Relaxed crystal structures

Sm2OS2 (P21/c), relaxed in r2SCAN:
{"group": "P2_1/c", "cell": {"a": 8.442, "b": 7.072, "c": 6.999, "beta": 99.01}, "sites": [["Sm", "4e", 0.079, 0.1389, 0.3172], ["Sm", "4e", 0.362, 0.5549, 0.249], ["O", "4e", 0.117, 0.0875, 0.6493], ["S", "4e", 0.1777, 0.64, 0.5682], ["S", "4e", 0.4224, 0.2237, 0.4706]]}

SmTaON2 (P212121), relaxed in r2SCAN:
{"group": "P2_12_12_1", "cell": {"a": 5.701, "b": 8.021, "c": 5.567}, "sites": [["Sm", "4a", 0.0479, 0.2477, 0.2486], ["Ta", "4a", -0.0163, -0.0075, 0.76], ["N", "4a", 0.475, 0.247, 0.3324], ["O", "4a", 0.3051, 0.0438, 0.9321], ["N", "4a", 0.702, 0.9586, 0.5446]]}

SmZnAsO (P4/nmm), relaxed in r2SCAN:
{"group": "P4/nmm", "origin": 2, "cell": {"a": 3.996, "c": 8.97}, "sites": [["Sm", "2c", 0.25, 0.25, 0.1277], ["Zn", "2b", 0.75, 0.25, 0.5], ["As", "2c", 0.25, 0.25, 0.6759], ["O", "2a", 0.75, 0.25, 0]]}

SmTiO2N (Pmn21), relaxed in r2SCAN:
{"group": "Pmn2_1", "cell": {"a": 7.673, "b": 5.615, "c": 5.483}, "sites": [["Sm", "2a", 0, 0.7914, 0.99], ["Sm", "2a", 0, 0.3023, 0.5153], ["Ti", "4b", 0.7483, 0.7678, 0.4904], ["O", "2a", 0, 0.2331, 0.0964], ["O", "2a", 0, 0.717, 0.4142], ["N", "4b", 0.7961, 0.037, 0.7215], ["O", "4b", 0.7, 0.4638, 0.2993]]}

SmZrO2N (Pmn21), relaxed in r2SCAN:
{"group": "Pmn2_1", "cell": {"a": 8.084, "b": 5.883, "c": 5.673}, "sites": [["Sm", "2a", 0, 0.8068, 0.985], ["Sm", "2a", 0, 0.2994, 0.5295], ["Zr", "4b", 0.7518, 0.7621, 0.5025], ["O", "2a", 0, 0.2154, 0.1247], ["O", "2a", 0, 0.6954, 0.3846], ["N", "4b", 0.8115, 0.0467, 0.7085], ["O", "4b", 0.6818, 0.4544, 0.3026]]}

SmTaON2 (Pmn21), relaxed in r2SCAN:
{"group": "Pmn2_1", "cell": {"a": 7.978, "b": 5.694, "c": 5.584}, "sites": [["Sm", "2a", 0, 0.791, 0.9933], ["Sm", "2a", 0, 0.2947, 0.49], ["Ta", "4b", 0.7495, 0.7643, 0.489], ["N", "2a", 0, 0.2412, 0.0754], ["N", "2a", 0, 0.7127, 0.4187], ["N", "4b", 0.7906, 0.0481, 0.7011], ["O", "4b", 0.7102, 0.4427, 0.3119]]}

SmTiO2N (Pc), relaxed in r2SCAN:
{"group": "Pn", "cell": {"a": 7.816, "b": 5.558, "c": 5.443, "beta": 90.07}, "sites": [["Sm", "2a", 0, 0.8054, 0.99], ["Sm", "2a", -0.0029, 0.2921, 0.5076], ["Ti", "2a", 0.7605, 0.7543, 0.5009], ["Ti", "2a", 0.2424, 0.7543, 0.4841], ["O", "2a", -0.01, 0.2271, 0.0952], ["N", "2a", -0.0059, 0.7278, 0.4286], ["N", "2a", 0.7843, 0.0438, 0.7154], ["O", "2a", 0.1982, 0.0475, 0.7167], ["O", "2a", 0.6991, 0.4551, 0.3122], ["O", "2a", 0.2892, 0.4537, 0.3088]]}

SmTiO2N (Pc), relaxed in r2SCANh:
{"group": "Pn", "cell": {"a": 7.79, "b": 5.561, "c": 5.43, "beta": 90.07}, "sites": [["Sm", "2a", 0, 0.7869, 0.99], ["Sm", "2a", -0.0009, 0.3068, 0.5091], ["Ti", "2a", 0.7463, 0.7708, 0.5084], ["Ti", "2a", 0.2633, 0.7568, 0.4956], ["N", "2a", -0.0046, 0.2348, 0.0687], ["O", "2a", -0.0085, 0.7182, 0.4032], ["N", "2a", 0.7866, 0.0438, 0.6943], ["O", "2a", 0.2021, 0.0477, 0.6932], ["O", "2a", 0.6982, 0.4503, 0.2776], ["O", "2a", 0.2907, 0.4557, 0.2823]]}

SmTiO2N (Pmn21), relaxed in r2SCAN:
{"group": "Pmn2_1", "cell": {"a": 7.787, "b": 11.136, "c": 5.449}, "sites": [["Sm", "2a", 0, 0.095, 0], ["Sm", "2a", 0, 0.3588, 0.4776], ["Sm", "2a", 0, 0.5988, 0.0001], ["Sm", "2a", 0, 0.854, 0.488], ["Ti", "4b", 0.237, 0.1297, 0.4798], ["Ti", "4b", 0.244, 0.633, 0.5001], ["O", "2a", 0, 0.3926, 0.8898], ["O", "2a", 0, 0.8885, 0.9062], ["O", "4b", 0.203, 0.478, 0.2642], ["O", "4b", 0.2041, 0.7269, 0.1875], ["O", "4b", 0.2051, 0.9775, 0.2887], ["N", "2a", 0, 0.1366, 0.5723], ["N", "2a", 0, 0.631, 0.5579], ["N", "4b", 0.2086, 0.2278, 0.1915]]}

SmTiO2N (P21), relaxed in r2SCAN:
{"group": "P2_1", "cell": {"a": 7.789, "b": 5.562, "c": 5.44, "beta": 90.04}, "sites": [["Sm", "2a", 0.0008, 0.545, 0.2659], ["Sm", "2a", 0.5042, 0.4489, 0.2475], ["Ti", "2a", 0.752, 0.99, 0.235], ["Ti", "2a", 0.2397, 0.0106, 0.2352], ["N", "2a", 0.0007, 0.989, 0.1746], ["N", "2a", 0.706, 0.7117, 0.0427], ["O", "2a", 0.5026, 0.0336, 0.3401], ["O", "2a", 0.3016, 0.7085, 0.0499], ["O", "2a", 0.7892, 0.305, 0.4514], ["O", "2a", 0.2117, 0.3009, 0.4585]]}

SmTiO2N (Pmc21), relaxed in r2SCANh:
{"group": "Pmc2_1", "cell": {"a": 7.761, "b": 10.869, "c": 5.551}, "sites": [["Sm", "2a", 0, 0.3829, 0.5387], ["Sm", "2b", 0.5, 0.3736, 0.4483], ["Sm", "2a", 0, 0.1169, 0.045], ["Sm", "2b", 0.5, 0.1255, 0.9489], ["Ti", "4c", 0.2421, 0.3651, 0.0103], ["Ti", "4c", 0.2447, 0.131, 0.4904], ["N", "2a", 0, 0.334, 0.9726], ["N", "2a", 0, 0.1598, 0.4986], ["N", "4c", 0.2927, 0.2282, 0.2097], ["O", "2b", 0.5, 0.4197, 0.023], ["O", "2b", 0.5, 0.0811, 0.5364], ["O", "4c", 0.302, 0.273, 0.706], ["O", "4c", 0.2073, 0.4788, 0.2839], ["O", "4c", 0.2154, 0.0223, 0.8108]]}

SmTiO2N (Pmc21), relaxed in r2SCAN:
{"group": "Pmc2_1", "cell": {"a": 7.778, "b": 10.889, "c": 5.569}, "sites": [["Sm", "2a", 0, 0.383, 0.5387], ["Sm", "2b", 0.5, 0.3734, 0.4463], ["Sm", "2a", 0, 0.1169, 0.0456], ["Sm", "2b", 0.5, 0.1257, 0.947], ["Ti", "4c", 0.2422, 0.3651, 0.0092], ["Ti", "4c", 0.2449, 0.131, 0.4895], ["N", "2a", 0, 0.3334, 0.971], ["N", "2a", 0, 0.1603, 0.4971], ["N", "4c", 0.2932, 0.2279, 0.2082], ["O", "2b", 0.5, 0.4202, 0.0224], ["O", "2b", 0.5, 0.0806, 0.536], ["O", "4c", 0.3026, 0.2733, 0.7043], ["O", "4c", 0.2065, 0.4786, 0.2831], ["O", "4c", 0.2147, 0.0226, 0.8105]]}
